Relaxed structures from a DFT study of a vacancy of S beside a vacancy of S in the same plane in free-standing monolayer WSSe (Janus 2H)

They can include metastable forms and reference structures, such as a clean host or a free molecule. Learned potentials proposed many of the starting structures, and made any amorphous part.

A slab (S34Se36W36, charge -2), relaxed in rev-vdW-DF2:
106
Lattice="19.4273 0 0 -9.7137 16.8245 0 0 0 19" pbc="T T F"
Se 0 1.791 7.693
Se -1.687 4.712 7.693
Se 3.254 1.865 7.884
Se 16.275 1.919 7.915
Se 1.563 4.641 7.911
Se 14.541 4.697 7.916
Se -3.275 7.528 7.87
Se 0.004 7.494 7.884
Se -1.606 10.322 7.94
Se -8.069 15.833 7.87
Se -4.815 15.881 7.94
Se 8.101 15.853 7.916
Se 6.483 1.882 8.003
Se 9.73 1.886 8.03
Se 12.989 1.892 7.996
Se 4.808 4.673 8.029
Se 11.313 4.68 8.022
Se 3.213 7.436 8.029
Se 9.684 7.469 8.049
Se 12.92 7.483 7.987
Se -4.867 10.298 7.967
Se 1.634 10.281 8.003
Se 8.072 10.26 8.05
Se 11.315 10.272 8.013
Se -6.467 13.069 7.967
Se -3.215 13.099 7.97
Se 0.032 13.107 7.998
Se 3.261 13.092 8.03
Se 6.472 13.066 8.022
Se 9.702 13.056 7.987
Se -1.584 15.907 7.998
Se 1.656 15.911 8.022
Se 4.895 15.911 7.996
Se 8.067 4.677 8.053
Se 6.444 7.459 8.068
Se 4.846 10.256 8.053
W -1.368 2.949 9.418
W 0.074 0.038 9.51
W 1.493 2.621 9.527
W -0.222 5.59 9.527
W -3.168 5.654 9.51
W 16.285 0.049 9.643
W 14.661 2.862 9.643
W -1.631 8.412 9.603
W -6.481 16.814 9.603
W 9.737 0.011 9.729
W 13.007 0.032 9.722
W 4.81 2.777 9.691
W 8.09 2.796 9.744
W 11.371 2.813 9.73
W 3.128 5.544 9.705
W 12.968 5.621 9.692
W -4.85 8.417 9.662
W 1.572 8.385 9.691
W 11.33 8.411 9.732
W -6.47 11.22 9.7
W -3.231 11.221 9.673
W 0 11.22 9.694
W 3.229 11.216 9.745
W 9.712 11.215 9.732
W -8.087 14.024 9.662
W -4.849 14.023 9.673
W -1.604 14.029 9.7
W 1.64 14.035 9.729
W 4.884 14.049 9.73
W 8.114 14.029 9.692
W -3.234 16.823 9.694
W 6.427 5.582 9.766
W 9.706 5.6 9.759
W 4.81 8.383 9.766
W 8.074 8.4 9.772
W 6.465 11.214 9.759
S 16.509 2.054 11.057
S 1.269 4.471 11.091
S 3.098 1.828 11.159
S 6.433 1.852 11.25
S 13.065 1.918 11.233
S 14.723 4.723 11.153
S -3.182 7.425 11.152
S -0.106 7.377 11.159
S 12.987 7.481 11.238
S -1.625 10.25 11.197
S -4.835 10.274 11.221
S 1.583 10.253 11.25
S -6.471 13.109 11.221
S -3.237 13.086 11.22
S 0.003 13.085 11.247
S 9.734 13.115 11.239
S -4.887 15.9 11.197
S -1.618 15.893 11.247
S -8.112 15.964 11.152
S 4.956 15.964 11.233
S 8.214 15.997 11.153
S 9.74 1.875 11.273
S 4.748 4.622 11.262
S 8.072 4.656 11.295
S 11.376 4.677 11.27
S 3.138 7.409 11.262
S 6.435 7.454 11.307
S 9.719 7.474 11.294
S 4.83 10.271 11.296
S 8.094 10.288 11.294
S 11.349 10.291 11.262
S 3.257 13.106 11.273
S 6.501 13.121 11.271
S 1.664 15.916 11.261
